Relaxed structures from a DFT study of SiH2(NMe2)2 adsorbed on bare anatase TiO2(101)

They can include metastable forms and reference structures, such as a clean host or a free molecule. Learned potentials proposed many of the starting structures, and made any amorphous part.

A slab (C4H14N2O96SiTi48), relaxed in r2SCAN+rVV10 with the first 36 atoms held:
165
Lattice="11.3252 0 0 0 10.2475 0 0 0 34" pbc="T T F"
O 3.773 1.525 5
O 7.548 1.525 5
O 11.323 1.525 5
O 1.885 6.649 5
O 5.661 6.649 5
O 9.436 6.649 5
O 1.886 3.627 5.66
O 5.661 3.627 5.66
O 9.436 3.627 5.66
O 3.773 8.751 5.66
O 7.548 8.751 5.66
O 11.323 8.751 5.66
Ti 3.774 3.12 5.878
Ti 7.549 3.12 5.878
Ti 11.324 3.12 5.878
Ti 1.886 8.243 5.878
Ti 5.661 8.243 5.878
Ti 9.436 8.243 5.878
Ti 3.773 0.345 6.408
Ti 7.548 0.345 6.408
Ti 11.323 0.345 6.408
O 3.773 5.083 6.402
O 7.548 5.083 6.402
O 11.323 5.083 6.402
Ti 1.885 5.469 6.408
Ti 5.66 5.469 6.408
Ti 9.435 5.469 6.408
O 1.886 10.207 6.402
O 5.661 10.207 6.402
O 9.436 10.207 6.402
O 3.773 2.171 7.378
O 7.549 2.171 7.378
O 11.324 2.171 7.378
O 1.886 7.295 7.378
O 5.661 7.295 7.378
O 9.436 7.295 7.378
O 5.66 5.047 8.446
O 9.437 5.045 8.445
O 1.885 5.042 8.453
O -0.001 10.162 8.457
O 3.774 10.157 8.472
O 7.546 10.161 8.454
Ti 3.777 1.641 9.322
Ti 7.548 1.669 9.322
Ti 11.323 1.67 9.322
Ti 1.889 6.793 9.3
Ti 5.657 6.804 9.317
Ti 9.436 6.804 9.317
O 1.888 2.063 9.372
O 5.66 2.064 9.373
O 9.436 2.068 9.369
O 0.002 7.199 9.372
O 3.77 7.199 9.377
O 7.547 7.202 9.367
O 0 3.565 9.934
O 3.774 3.566 9.926
O 7.548 3.566 9.933
Ti 1.895 3.926 10.002
Ti 5.654 3.948 9.977
Ti 9.436 3.952 9.979
O 1.886 8.688 9.962
O 5.658 8.689 9.964
O 9.437 8.691 9.955
Ti 0.003 9.079 10.001
Ti 7.547 9.077 9.998
Ti 3.769 9.069 10.055
O 7.554 0.612 10.846
O 1.895 5.736 10.836
O 5.656 5.742 10.837
O 9.433 5.739 10.834
O 0.007 0.618 10.851
O 3.767 0.611 10.864
O 5.644 3.543 11.934
O 9.447 3.543 11.944
O 1.893 3.527 11.967
O 0.002 8.669 11.974
O 3.77 8.652 12.021
O 7.54 8.661 11.973
Ti 1.893 5.344 12.735
Ti 0.001 0.208 12.822
Ti 3.779 0.15 12.84
Ti 7.55 0.198 12.818
Ti 5.657 5.343 12.787
Ti 9.434 5.341 12.793
O 0.001 5.734 12.837
O 7.548 5.725 12.846
O 1.893 0.586 12.891
O 5.659 0.576 12.863
O 9.441 0.579 12.871
O 3.771 5.719 12.883
O 0.001 2.079 13.448
O 7.552 2.086 13.392
Ti 5.655 2.477 13.446
O 9.432 7.211 13.432
O 3.773 2.081 13.454
Ti 1.903 2.444 13.541
Ti 9.437 2.49 13.463
O 1.885 7.197 13.487
O 5.659 7.197 13.475
Ti 0.004 7.605 13.491
Ti 7.547 7.608 13.501
Ti 3.77 7.574 13.646
O 5.686 4.238 14.311
O 9.442 4.248 14.326
O 1.869 4.272 14.304
O 0.035 9.38 14.369
O 3.77 9.372 14.41
O 7.547 9.368 14.365
O 5.691 1.999 15.382
O 9.407 2.013 15.414
O 11.243 7.163 15.43
O 1.88 2.084 15.529
O 7.555 7.125 15.455
O 3.793 7.141 15.553
Ti 1.881 3.958 16.18
Ti 5.67 3.864 16.314
O 3.792 4.29 16.281
O 7.559 4.252 16.324
O 11.302 4.26 16.341
Ti 9.433 3.843 16.366
Ti 3.809 8.87 16.442
Ti 7.552 8.948 16.411
Ti 11.323 9 16.389
O 5.669 9.329 16.436
O 9.443 9.351 16.402
O 1.917 9.404 16.501
Ti 5.684 1.078 16.889
Ti 9.432 1.069 16.91
Ti 11.286 6.214 16.919
O 1.844 5.757 16.995
Ti 7.55 6.175 16.957
O 3.819 0.611 17.14
O 11.319 0.593 17.115
Ti 1.946 1.007 17.108
O 7.557 0.553 17.153
O 5.685 5.644 17.222
O 9.422 5.667 17.203
Ti 3.758 6.066 17.236
O 5.705 2.694 17.736
O 9.444 2.672 17.789
O 1.979 2.977 17.822
O 0.012 7.812 17.805
O 7.56 7.785 17.828
O 3.8 7.775 17.92
N 3.326 4.919 19.172
N 2.022 1.093 19.264
Si 2.746 2.982 19.309
H 0.056 1.87 19.407
H 1.288 5.473 19.42
H 4.121 2.495 19.501
H 3.844 0.071 19.559
H 5.359 4.478 19.561
H 0.188 0.127 19.732
H 2.436 6.793 19.699
C 2.268 5.721 19.832
H 2.4 9.324 19.799
C 2.826 0.074 19.942
C 0.676 1.098 19.863
C 4.546 5.053 19.999
H 4.846 6.103 20.076
H 1.978 3.289 20.544
H 0.75 1.305 20.937
H 2.233 5.501 20.904
H 2.862 0.281 21.02
H 4.366 4.681 21.017
